Relaxed structures from a DFT study of a Ga vacancy near the interface of Al2O3 on GaN(0001)

They can include metastable forms and reference structures, such as a clean host or a free molecule. Learned potentials proposed many of the starting structures, and made any amorphous part.

A periodic cell (Al52Ga74H4N75O79, charge +4, net moment 1 μB), relaxed in r2SCAN:
284
Lattice="11.4785 0 0 -0.4415 11.47 0 -0.3313 -0.3754 23.6772" pbc="T T T"
N 8.737 2.47 0.11
N 2.526 4.015 0.082
N 10.948 4.798 0.137
N 7.858 5.506 0.051
N 0.795 10.096 0.053
N 6.537 0.186 0.226
N 0.334 1.7 0.189
N 4.747 6.271 0.166
N 6.962 8.563 0.16
N 3.904 9.375 0.191
N 1.68 7.075 0.264
N 10.044 7.842 0.314
N 9.152 10.899 0.299
Ga 5.158 1.496 0.655
Ga 2.158 2.205 0.679
Ga 7.35 3.745 0.657
Ga 4.311 4.477 0.736
Ga 2.547 10.639 0.726
Ga 8.293 0.749 0.83
Ga 10.469 3.018 0.751
Ga 1.224 5.25 0.782
Ga 9.569 6.012 0.795
Ga 6.55 6.759 0.754
Ga 3.485 7.582 0.795
Ga 0.34 8.37 0.831
Ga 5.669 9.844 0.803
Ga 10.966 11.353 0.779
Ga 8.678 9.095 0.877
N 5.183 1.462 2.663
N 2.107 2.221 2.667
N 10.494 2.988 2.718
N 7.39 3.744 2.677
N 4.304 4.505 2.716
N 1.226 5.274 2.74
N 6.525 6.802 2.73
N 2.541 10.643 2.713
N 10.95 11.4 2.743
N 8.277 0.718 2.772
N 9.606 6.029 2.771
N 3.441 7.578 2.75
N 0.35 8.347 2.8
N 8.716 9.109 2.823
N 5.646 9.879 2.755
Ga 6.5 0.209 3.341
Ga 3.432 0.966 3.307
Ga 0.352 1.729 3.325
Ga 8.72 2.507 3.349
Ga 5.636 3.233 3.312
Ga 2.55 3.989 3.333
Ga 10.942 4.758 3.349
Ga 7.824 5.509 3.329
Ga 4.763 6.283 3.33
Ga 1.687 7.045 3.345
Ga 3.872 9.374 3.327
Ga 9.166 10.917 3.344
Ga 10.043 7.816 3.351
Ga 6.937 8.582 3.367
Ga 0.796 10.147 3.359
N 6.508 0.209 5.314
N 3.419 0.975 5.292
N 0.344 1.733 5.312
N 8.734 2.5 5.333
N 5.635 3.248 5.296
N 2.536 4.001 5.317
N 10.943 4.761 5.333
N 7.828 5.531 5.307
N 4.763 6.305 5.308
N 1.683 7.041 5.328
N 6.941 8.604 5.335
N 3.868 9.375 5.306
N 9.164 10.924 5.321
N 10.04 7.826 5.384
N 0.782 10.149 5.361
Ga 0.372 8.329 5.811
Ga 11.355 -0.024 5.903
Ga 8.267 0.721 5.934
Ga 5.18 1.478 5.923
Ga 7.389 3.755 5.935
Ga 4.307 4.519 5.905
Ga 1.222 5.259 5.943
Ga 9.586 5.991 5.879
Ga 6.523 6.811 5.93
Ga 3.456 7.586 5.897
Ga 8.692 9.155 5.868
Ga 5.628 9.901 5.924
Ga 2.582 10.672 5.888
Ga 2.1 2.229 5.957
Ga 10.498 2.985 5.963
N -0.107 -0.046 7.929
N 8.285 0.698 7.914
N 5.155 1.477 7.889
N 2.083 2.234 7.947
N 7.403 3.773 7.909
N 4.292 4.543 7.868
N 9.595 6.031 7.91
N 6.544 6.84 7.903
N 3.438 7.603 7.884
N 0.361 8.329 7.876
N 8.73 9.153 7.896
N 5.627 9.911 7.894
N 2.553 10.662 7.899
N 10.513 2.989 7.958
N 1.197 5.284 7.967
Ga 10.034 7.834 8.05
Ga 0.783 10.139 8.175
Ga 1.699 7.06 8.402
Ga 6.495 0.238 8.524
Ga 8.723 2.485 8.52
Ga 5.613 3.263 8.477
Ga 4.772 6.312 8.477
Ga 6.951 8.641 8.487
Ga 3.875 9.386 8.502
Ga 3.411 0.976 8.572
Ga 0.345 1.714 8.621
Ga 2.564 4.011 8.554
Ga 10.896 4.778 8.579
Ga 7.829 5.551 8.556
Ga 9.174 10.923 8.554
N 5.583 3.282 10.407
N 4.784 6.345 10.409
N 6.966 8.695 10.434
N 6.461 0.291 10.483
N 3.337 0.932 10.538
N 8.731 2.491 10.47
N 2.55 4.064 10.525
N 7.828 5.563 10.54
N 3.869 9.405 10.451
N 9.231 10.912 10.517
N 0.338 1.636 10.639
N 10.855 4.803 10.581
N 1.691 7.206 10.578
N 0.969 9.432 10.738
N 0.837 8.241 10.762
Ga 7.327 3.708 11.041
Ga 4.355 4.586 11.103
Ga 1.174 5.283 11.106
Ga 6.515 6.881 11.107
Ga 3.606 7.651 11.138
Ga 5.62 9.983 11.074
Ga 8.209 0.765 11.176
Ga 5.116 1.558 11.169
Ga 10.461 2.927 11.177
Ga 2.114 2.268 11.254
Ga 8.498 9.374 11.274
Ga 2.692 10.648 11.29
Ga 11.237 -0.024 11.473
Ga 9.435 5.64 11.549
H 8.332 0.5 12.686
O 7.311 3.359 12.847
O 6.649 7.419 12.834
O 9.194 8.769 12.786
O 4.775 1.958 12.921
O 4.801 4.793 12.916
O 1.094 5.049 12.892
O 3.925 7.52 12.909
O 5.341 10.01 12.877
O -0.155 10.699 13.015
O 1.822 2.469 13.067
O 10.357 3.044 13.071
O 2.587 10.82 13.1
O 8.995 6.008 13.243
O 0.237 7.775 13.449
Al 8.191 7.627 13.747
Al 5.6 3.3 13.773
Al 0.482 3.608 13.871
Al 5.349 8.394 13.862
Al 8.668 2.91 13.952
Al 4.072 6.068 13.954
Al 4.179 10.899 13.999
Al 0.867 6.349 14.107
Al 10.716 9.094 14.11
Al 1.171 11.186 14.355
Al 2.848 2.412 14.56
O 8.666 1.285 14.689
O 2.511 6.125 14.804
O 7.008 8.632 14.85
O -0.282 5.123 14.881
O 5.556 0.496 15.01
O 4.159 3.581 15.005
O 5.15 6.879 15.048
O 4.297 9.426 14.999
O 0.396 0.822 15.11
Al 9.348 5.693 15.065
O 9.565 7.592 15.118
O 9.471 10.212 15.103
O 3.067 0.724 15.181
O 6.715 2.954 15.191
O 8.982 3.976 15.257
O 0.735 9.705 15.267
Al 10.144 0.477 15.368
O 1.393 3.132 15.395
Al 7.065 1.145 15.598
O 7.531 5.916 15.713
Al 8.021 9.631 15.945
Al 6.532 7.324 16.177
Al 7.449 4.189 16.35
Al 4.543 0.846 16.532
Al 2.462 6.498 16.538
O 7.329 11.102 16.55
Al 0.622 1.966 16.655
Al -0.119 5.051 16.692
Al 4.088 9.164 16.698
O 10.325 1.426 16.833
Al 4.336 3.956 16.753
O 0.758 6.528 16.791
O 2.604 8.226 16.836
Al 0.99 9.102 16.904
O 9.76 5.814 16.973
Al 9.611 7.597 17.093
O 7.968 8.281 17.104
O 6.194 1.435 17.201
O 3.824 2.351 17.279
O 5.917 4.493 17.384
O 3.224 5.199 17.44
O 5.331 8.04 17.366
O 10.762 8.906 17.423
O -0.001 3.532 17.536
O 3.994 10.765 17.469
O 8.514 3.813 17.811
Al 9.582 2.451 18.044
Al 7.183 0.359 18.09
O 1.53 1.366 18.093
O 1.558 9.846 18.48
Al 9.06 5.343 18.734
O 8.514 1.188 18.776
Al 3.301 2.313 18.977
O 9.694 7.207 18.999
Al 5.075 7.676 19.091
Al 10.289 9.333 19.117
Al 1.546 -0.025 19.21
Al 5.886 4.635 19.223
O 5.923 10.789 19.247
O -0.618 11.033 19.31
Al 0.313 3.467 19.424
O 2.133 3.663 19.369
Al 2.922 5.315 19.395
O 4.643 6.009 19.437
O 1.662 6.643 19.43
O 3.749 8.818 19.431
O 8.694 10.123 19.366
Al 4.109 10.658 19.383
O 10.581 2.19 19.52
O 10.72 4.964 19.455
O 3.398 0.602 19.61
Al 9.875 0.504 19.704
O 4.8 3.266 19.671
O 7.528 5.215 19.717
Al 1.944 8.445 19.66
Al -0.198 6.673 19.838
O 6.51 8.091 19.949
Al 7.125 9.684 19.876
O 0.107 8.505 20.084
O 1.584 -0.284 21.146
O 0.53 3.627 21.333
O 3.031 5.147 21.309
O 3.986 10.626 21.335
O 9.33 0.634 21.431
O 6.726 2.079 21.351
Al 5.235 2.935 21.549
O 5.801 4.767 21.534
O 2.035 8.642 21.481
O 3.405 2.288 21.564
O 8.959 3.864 21.585
Al 7.599 5.136 21.649
O 10.782 6.324 21.574
O 7.244 9.761 21.647
Al 3.166 0.461 21.673
O 8.024 6.922 21.745
O 4.832 7.647 21.749
O 10.033 9.268 21.766
Al 0.474 9.594 21.768
Al 8.345 2.136 21.889
Al 2.234 3.645 21.864
Al 10.601 4.526 21.926
Al 6.634 8.072 21.888
Al 4.476 5.9 21.972
Al 3.664 9.006 22.006
Al 8.765 10.482 22.15
Al 9.628 7.534 22.155
H -0.022 1.304 22.843
H 6.24 -0.215 22.88
H 1.339 6.733 22.92
N 3.091 0.521 23.657
N 5.258 2.874 23.656

A periodic cell (Al52Ga74H4N75O79, charge +4, net moment 1 μB), relaxed in r2SCAN:
284
Lattice="11.4785 0 0 -0.4415 11.47 0 -0.3313 -0.3754 23.6772" pbc="T T T"
N 8.736 2.471 0.11
N 2.525 4.016 0.084
N 10.948 4.798 0.136
N 7.857 5.507 0.05
N 0.794 10.099 0.053
N 6.536 0.185 0.226
N 0.333 1.7 0.191
N 4.748 6.272 0.165
N 6.96 8.562 0.159
N 3.903 9.376 0.195
N 1.679 7.075 0.264
N 10.045 7.842 0.31
N 9.152 10.899 0.3
Ga 5.16 1.497 0.655
Ga 2.157 2.206 0.678
Ga 7.351 3.747 0.658
Ga 4.312 4.479 0.736
Ga 2.546 10.64 0.729
Ga 8.292 0.749 0.831
Ga 10.467 3.019 0.751
Ga 1.223 5.251 0.783
Ga 9.569 6.013 0.794
Ga 6.55 6.759 0.757
Ga 3.485 7.581 0.795
Ga 0.34 8.372 0.83
Ga 5.67 9.844 0.805
Ga 10.964 11.352 0.782
Ga 8.677 9.094 0.874
N 5.186 1.464 2.663
N 2.108 2.223 2.665
N 10.493 2.991 2.717
N 7.391 3.748 2.678
N 4.305 4.508 2.715
N 1.224 5.275 2.741
N 6.525 6.805 2.733
N 3.441 7.578 2.75
N 2.541 10.644 2.72
N 10.949 11.399 2.749
N 8.276 0.718 2.773
N 9.605 6.031 2.764
N 0.351 8.35 2.798
N 8.714 9.109 2.817
N 5.648 9.879 2.758
Ga 6.5 0.209 3.344
Ga 3.434 0.97 3.303
Ga 0.351 1.733 3.32
Ga 8.719 2.508 3.348
Ga 5.638 3.236 3.312
Ga 2.551 3.992 3.331
Ga 7.827 5.514 3.334
Ga 4.763 6.285 3.333
Ga 1.685 7.047 3.345
Ga 10.04 7.817 3.348
Ga 3.875 9.372 3.326
Ga 9.161 10.913 3.346
Ga 10.938 4.763 3.351
Ga 6.94 8.583 3.375
Ga 0.795 10.146 3.364
N 6.505 0.207 5.319
N 3.425 0.984 5.287
N 0.343 1.741 5.303
N 8.732 2.498 5.33
N 5.639 3.255 5.296
N 2.54 4.002 5.314
N 10.938 4.767 5.334
N 7.834 5.54 5.313
N 4.761 6.31 5.311
N 1.681 7.041 5.326
N 6.948 8.607 5.347
N 3.873 9.372 5.305
N 9.157 10.918 5.323
N 10.039 7.828 5.359
N 0.782 10.149 5.384
Ga 0.356 8.315 5.813
Ga 11.341 -0.011 5.886
Ga 8.265 0.72 5.936
Ga 5.186 1.487 5.923
Ga 2.1 2.231 5.949
Ga 7.396 3.763 5.935
Ga 4.31 4.524 5.906
Ga 1.221 5.256 5.939
Ga 9.592 6.011 5.898
Ga 6.522 6.814 5.937
Ga 3.45 7.586 5.901
Ga 8.706 9.142 5.89
Ga 5.63 9.899 5.932
Ga 2.598 10.679 5.869
Ga 10.494 2.989 5.957
N -0.114 -0.035 7.916
N 8.281 0.697 7.915
N 5.165 1.49 7.891
N 2.082 2.231 7.939
N 10.508 2.981 7.946
N 7.414 3.784 7.906
N 4.298 4.549 7.87
N 9.607 6.044 7.92
N 6.535 6.844 7.911
N 3.424 7.606 7.892
N 0.363 8.332 7.873
N 8.74 9.146 7.916
N 5.615 9.908 7.909
N 2.563 10.678 7.887
N 1.2 5.272 7.954
Ga 0.787 10.153 8.051
Ga 10.049 7.839 8.189
Ga 1.69 7.05 8.405
Ga 6.492 0.237 8.524
Ga 8.72 2.486 8.522
Ga 5.629 3.28 8.48
Ga 2.572 4.004 8.541
Ga 4.761 6.322 8.49
Ga 6.952 8.642 8.495
Ga 3.854 9.387 8.507
Ga 3.42 0.988 8.556
Ga 0.344 1.718 8.615
Ga 10.898 4.764 8.572
Ga 7.834 5.563 8.562
Ga 9.173 10.926 8.556
N 5.624 3.324 10.409
N 4.724 6.383 10.424
N 6.974 8.702 10.443
N 6.447 0.276 10.485
N 3.375 0.976 10.528
N 8.716 2.483 10.471
N 2.587 4.012 10.515
N 7.851 5.61 10.54
N 3.779 9.399 10.467
N 9.233 10.921 10.52
N 0.342 1.655 10.635
N 10.857 4.734 10.562
N 1.544 7.05 10.575
N 10.756 7.645 10.721
N 0.454 7.851 10.731
Ga 7.374 3.767 11.058
Ga 4.367 4.6 11.101
Ga 1.175 5.144 11.093
Ga 6.487 6.89 11.104
Ga 5.616 9.956 11.072
Ga 8.196 0.757 11.176
Ga 5.171 1.609 11.165
Ga 10.435 2.931 11.179
Ga 3.458 7.644 11.165
Ga 2.121 2.257 11.265
Ga 8.559 9.342 11.26
Ga 2.859 10.769 11.355
Ga 11.198 0.05 11.496
Ga 9.537 5.833 11.46
H 8.322 0.505 12.689
O 6.61 7.418 12.836
O 9.147 8.818 12.847
O 4.797 1.952 12.918
O 7.311 3.362 12.853
O 4.793 4.79 12.918
O 1.084 5.006 12.891
O 3.868 7.506 12.921
O 5.29 10.003 12.869
O -0.108 10.675 12.941
O 1.829 2.442 13.078
O 10.36 2.994 13.079
O 2.591 10.835 13.125
O 9.018 6.046 13.196
O 0.236 7.76 13.495
Al 8.157 7.624 13.745
Al 5.602 3.303 13.775
Al 8.674 2.904 13.941
Al 0.469 3.574 13.879
Al 5.313 8.38 13.863
Al 4.048 6.052 13.961
Al 4.177 10.897 14.035
Al 0.864 6.317 14.1
Al 10.683 9.052 14.142
Al 1.149 11.191 14.345
Al 2.841 2.409 14.583
O 8.65 1.289 14.698
O 2.491 6.094 14.82
O -0.291 5.11 14.881
O 6.98 8.632 14.854
O 5.548 0.5 15.028
O 4.151 3.583 15.006
Al 9.348 5.7 15.024
O 5.124 6.873 15.049
O 4.283 9.42 15.012
O 0.362 0.828 15.07
O 9.56 7.598 15.121
O 9.461 10.209 15.117
O 3.054 0.722 15.198
O 6.699 2.959 15.204
O 8.975 3.984 15.236
O 0.714 9.723 15.268
Al 10.12 0.472 15.372
O 1.382 3.12 15.405
Al 7.055 1.157 15.614
O 7.521 5.925 15.668
Al 8.001 9.628 15.945
Al 6.515 7.319 16.17
Al 7.453 4.202 16.337
Al 4.535 0.846 16.551
Al 2.437 6.483 16.552
O 7.32 11.104 16.556
Al 0.608 1.951 16.653
Al -0.152 5.034 16.694
Al 4.069 9.152 16.71
O 10.32 1.402 16.842
Al 4.341 3.961 16.755
O 0.742 6.488 16.837
O 2.578 8.219 16.831
Al 0.981 9.121 16.904
O 9.732 5.811 16.963
Al 9.601 7.593 17.09
O 7.955 8.273 17.101
O 6.185 1.434 17.219
O 3.822 2.358 17.284
O 5.922 4.511 17.38
O 3.231 5.199 17.449
O 5.318 8.029 17.368
O 10.758 8.901 17.422
O -0.033 3.51 17.533
O 3.986 10.758 17.475
O 8.511 3.807 17.802
Al 9.588 2.452 18.043
Al 7.183 0.359 18.099
O 1.521 1.349 18.076
O 1.555 9.848 18.482
Al 9.056 5.34 18.728
O 8.513 1.192 18.781
Al 3.313 2.32 18.987
O 9.691 7.205 18.996
Al 5.072 7.673 19.095
Al 10.284 9.327 19.117
Al 1.541 -0.024 19.209
Al 5.889 4.639 19.221
O 5.919 10.787 19.252
O -0.621 11.026 19.316
Al 0.31 3.464 19.425
O 2.129 3.658 19.363
O 10.72 4.962 19.442
Al 2.923 5.313 19.397
O 4.645 6.008 19.448
O 1.667 6.641 19.44
O 3.745 8.816 19.428
O 8.689 10.121 19.361
Al 4.105 10.657 19.386
O 10.583 2.184 19.526
O 3.396 0.605 19.609
Al 9.873 0.501 19.705
O 4.804 3.269 19.672
O 7.53 5.212 19.717
Al 1.94 8.444 19.66
Al -0.197 6.668 19.829
O 6.507 8.089 19.949
Al 7.123 9.682 19.877
O 0.104 8.5 20.08
O 1.582 -0.28 21.146
O 0.53 3.63 21.332
O 3.033 5.141 21.309
O 3.982 10.626 21.335
O 9.328 0.632 21.433
O 6.725 2.078 21.352
O 5.804 4.768 21.537
O 2.032 8.646 21.481
O 3.406 2.29 21.562
Al 5.237 2.938 21.555
O 8.959 3.863 21.586
Al 7.6 5.136 21.65
O 10.779 6.32 21.566
O 7.244 9.759 21.648
Al 3.165 0.462 21.673
O 8.023 6.922 21.744
O 4.828 7.649 21.75
O 10.033 9.268 21.763
Al 0.472 9.598 21.767
Al 8.344 2.135 21.889
Al 2.233 3.644 21.867
Al 10.601 4.525 21.928
Al 6.632 8.071 21.889
Al 4.476 5.9 21.969
Al 3.661 9.007 22.009
Al 9.629 7.532 22.151
Al 8.764 10.481 22.151
H -0.025 1.301 22.846
H 6.24 -0.217 22.881
H 1.338 6.733 22.919
N 3.091 0.522 23.658
N 5.259 2.876 23.657

A periodic cell (Al52Ga74H4N75O79, net moment 1 μB), relaxed in r2SCAN:
284
Lattice="11.4785 0 0 -0.4415 11.47 0 -0.3313 -0.3754 23.6772" pbc="T T T"
N 7.862 5.501 0.039
N 0.793 10.095 0.034
N 8.741 2.462 0.104
N 2.526 4.01 0.088
N 10.954 4.793 0.117
N 6.964 8.559 0.147
N 6.54 0.18 0.223
N 0.337 1.694 0.183
N 4.75 6.268 0.159
N 1.686 7.069 0.247
N 3.907 9.372 0.186
N 10.047 7.837 0.29
N 9.152 10.892 0.282
Ga 5.16 1.489 0.669
Ga 2.159 2.198 0.698
Ga 7.357 3.742 0.668
Ga 4.314 4.476 0.747
Ga 2.545 10.632 0.738
Ga 8.3 0.74 0.842
Ga 10.475 3.017 0.757
Ga 1.223 5.251 0.794
Ga 9.578 6.01 0.796
Ga 6.555 6.755 0.764
Ga 3.485 7.578 0.807
Ga 0.343 8.365 0.825
Ga 5.672 9.836 0.816
Ga 10.965 11.345 0.787
Ga 8.685 9.087 0.879
N 5.189 1.457 2.66
N 2.115 2.217 2.667
N 10.504 2.986 2.711
N 7.398 3.742 2.67
N 4.311 4.504 2.71
N 1.23 5.279 2.738
N 9.614 6.028 2.748
N 6.532 6.801 2.725
N 3.441 7.575 2.748
N 2.543 10.637 2.704
N 10.956 11.391 2.732
N 8.289 0.708 2.77
N 0.358 8.345 2.764
N 8.725 9.103 2.803
N 5.654 9.871 2.753
Ga 3.436 0.954 3.332
Ga 0.356 1.716 3.347
Ga 5.644 3.23 3.328
Ga 7.841 5.512 3.35
Ga 6.511 0.201 3.36
Ga 8.73 2.5 3.362
Ga 2.552 3.991 3.351
Ga 10.945 4.762 3.374
Ga 4.767 6.286 3.35
Ga 1.677 7.059 3.383
Ga 10.062 7.816 3.379
Ga 6.957 8.582 3.395
Ga 3.875 9.372 3.355
Ga 0.798 10.129 3.39
Ga 9.18 10.901 3.381
N 6.521 0.202 5.312
N 3.43 0.964 5.292
N 0.353 1.72 5.306
N 8.745 2.49 5.321
N 5.647 3.246 5.291
N 2.546 4.003 5.312
N 10.947 4.765 5.327
N 7.85 5.535 5.303
N 4.766 6.308 5.305
N 1.67 7.062 5.337
N 10.066 7.827 5.334
N 6.967 8.606 5.339
N 3.876 9.377 5.306
N 0.789 10.129 5.34
N 9.185 10.904 5.329
Ga 5.191 1.471 5.943
Ga 7.41 3.758 5.945
Ga 4.318 4.521 5.924
Ga 9.613 6.036 5.945
Ga 6.536 6.814 5.945
Ga 3.445 7.59 5.934
Ga 2.562 10.655 5.947
Ga 11.388 -0.053 5.965
Ga 8.291 0.703 5.955
Ga 2.109 2.224 5.968
Ga 10.512 2.984 5.973
Ga 1.227 5.274 5.971
Ga 0.35 8.342 5.962
Ga 8.745 9.117 5.951
Ga 5.639 9.89 5.952
N -0.08 -0.052 7.916
N 8.299 0.694 7.911
N 5.183 1.481 7.891
N 2.101 2.23 7.933
N 10.523 2.981 7.938
N 7.42 3.766 7.895
N 4.313 4.542 7.872
N 1.216 5.281 7.941
N 9.613 6.036 7.892
N 6.551 6.839 7.892
N 3.442 7.607 7.881
N 0.354 8.344 7.94
N 8.767 9.124 7.899
N 5.638 9.907 7.902
N 2.561 10.665 7.89
Ga 6.516 0.23 8.549
Ga 8.741 2.479 8.536
Ga 5.64 3.266 8.499
Ga 4.776 6.331 8.488
Ga 1.69 7.078 8.525
Ga 10.063 7.812 8.524
Ga 6.986 8.642 8.509
Ga 3.87 9.393 8.535
Ga 0.804 10.136 8.521
Ga 3.431 0.967 8.579
Ga 0.354 1.703 8.627
Ga 2.571 4.01 8.55
Ga 10.909 4.777 8.577
Ga 7.852 5.551 8.555
Ga 9.202 10.906 8.567
N 5.638 3.295 10.422
N 4.796 6.357 10.413
N 9.817 7.697 10.435
N 6.989 8.697 10.441
N 0.891 10.362 10.43
N 6.494 0.28 10.499
N 3.416 0.986 10.537
N 8.742 2.481 10.474
N 2.598 4.017 10.517
N 7.821 5.552 10.516
N 1.869 6.924 10.462
N 3.864 9.415 10.485
N 9.229 10.915 10.52
N 0.352 1.687 10.627
N 10.875 4.772 10.558
Ga 7.394 3.743 11.059
Ga 4.383 4.593 11.078
Ga 1.197 5.236 11.06
Ga 6.535 6.897 11.082
Ga 3.53 7.645 11.131
Ga 8.761 9.163 11.125
Ga 5.651 9.954 11.061
Ga 8.284 0.702 11.169
Ga 5.168 1.566 11.172
Ga 2.128 2.255 11.234
Ga 10.47 2.957 11.153
Ga 2.599 10.673 11.239
Ga -0.083 -0.143 11.316
Ga 9.543 5.998 11.335
H 8.327 0.629 12.702
O 6.645 7.399 12.84
O 4.822 1.975 12.933
O 7.323 3.393 12.88
O 4.777 4.798 12.915
O 1.081 5.059 12.874
O 3.912 7.505 12.911
O 9.119 8.975 12.921
O 5.378 9.975 12.878
O 1.833 2.499 13.076
O 10.377 3.022 13.078
O -0.184 10.763 13.067
O 2.609 10.896 13.104
O 9.033 6.098 13.151
O 0.201 7.86 13.522
Al 8.207 7.684 13.7
Al 5.61 3.334 13.753
Al 0.472 3.623 13.833
Al 5.345 8.354 13.826
Al 8.718 2.898 13.896
Al 4.212 10.844 13.933
Al 4.024 6.059 13.951
Al 0.824 6.383 14.033
Al 10.676 9.246 14.002
Al 1.606 -0.212 14.321
Al 2.818 2.482 14.578
O 8.64 1.316 14.742
O 2.445 6.155 14.809
O -0.322 5.178 14.855
O 6.974 8.615 14.874
O 5.502 0.464 15.007
O 4.122 3.652 15.011
Al 9.3 5.704 14.954
O 4.269 9.393 14.974
O 0.365 0.898 15.096
O 5.112 6.85 15.059
O 6.634 2.958 15.235
O 8.959 3.98 15.22
O 9.488 7.552 15.155
O 9.483 10.222 15.202
O 2.993 0.832 15.255
O 0.782 9.828 15.311
Al 10.13 0.489 15.363
O 1.345 3.205 15.414
Al 7.007 1.152 15.584
O 7.492 5.886 15.723
Al 7.998 9.618 15.947
Al 6.51 7.308 16.151
Al 7.444 4.178 16.337
Al 4.473 0.842 16.499
Al 2.401 6.467 16.549
O 7.269 11.081 16.539
Al 0.603 1.956 16.636
Al -0.183 4.995 16.644
Al 4.048 9.135 16.66
Al 4.35 3.972 16.752
O 10.321 1.353 16.879
O 2.547 8.206 16.854
Al 0.989 9.184 16.902
O 9.721 5.787 16.999
O 0.748 6.382 16.965
Al 9.595 7.576 17.036
O 7.954 8.282 17.133
O 6.136 1.409 17.202
O 3.816 2.377 17.291
O 5.92 4.489 17.416
O 5.303 8.031 17.357
O 10.786 8.856 17.423
O 3.948 10.741 17.446
O -0.094 3.488 17.538
O 3.252 5.219 17.458
O 8.495 3.777 17.809
Al 9.582 2.431 18.037
Al 7.152 0.347 18.067
O 1.501 1.379 18.11
O 1.565 9.868 18.505
Al 9.056 5.326 18.713
O 8.485 1.169 18.77
Al 3.296 2.321 18.976
O 9.697 7.213 19.019
Al 5.062 7.667 19.074
Al 10.268 9.277 19.105
Al 1.519 -0.016 19.221
Al 5.886 4.629 19.235
O 5.897 10.771 19.231
O 2.115 3.667 19.349
Al 4.078 10.648 19.347
O -0.635 10.997 19.309
Al 0.296 3.44 19.414
Al 2.921 5.311 19.387
O 3.74 8.806 19.433
O 8.68 10.103 19.356
O 10.56 2.162 19.539
O 10.699 4.936 19.489
O 4.644 6.006 19.466
O 1.677 6.638 19.485
O 3.39 0.608 19.605
Al 9.851 0.471 19.682
O 4.792 3.265 19.692
O 7.534 5.202 19.722
Al 1.937 8.442 19.659
Al -0.192 6.655 19.815
O 6.494 8.077 19.941
Al 7.107 9.67 19.853
O 0.111 8.496 20.083
O 1.569 -0.269 21.146
O 0.534 3.602 21.33
O 3.036 5.124 21.313
O 3.974 10.625 21.323
O 9.312 0.616 21.417
O 6.724 2.078 21.35
O 5.806 4.764 21.535
O 2.033 8.658 21.479
O 3.396 2.282 21.566
Al 5.232 2.932 21.564
O 8.958 3.852 21.585
O 10.791 6.32 21.565
O 7.232 9.754 21.628
Al 3.162 0.457 21.675
Al 7.603 5.129 21.655
O 8.022 6.919 21.732
O 4.825 7.646 21.75
O 10.023 9.262 21.746
Al 0.467 9.595 21.76
Al 8.345 2.126 21.889
Al 2.23 3.635 21.881
Al 10.605 4.52 21.905
Al 6.628 8.066 21.885
Al 4.475 5.896 21.967
Al 3.662 9.008 22.007
Al 9.631 7.525 22.138
Al 8.753 10.469 22.141
H -0.012 1.299 22.839
H 6.243 -0.223 22.879
H 1.349 6.721 22.904
N 3.093 0.515 23.653
N 5.259 2.87 23.65
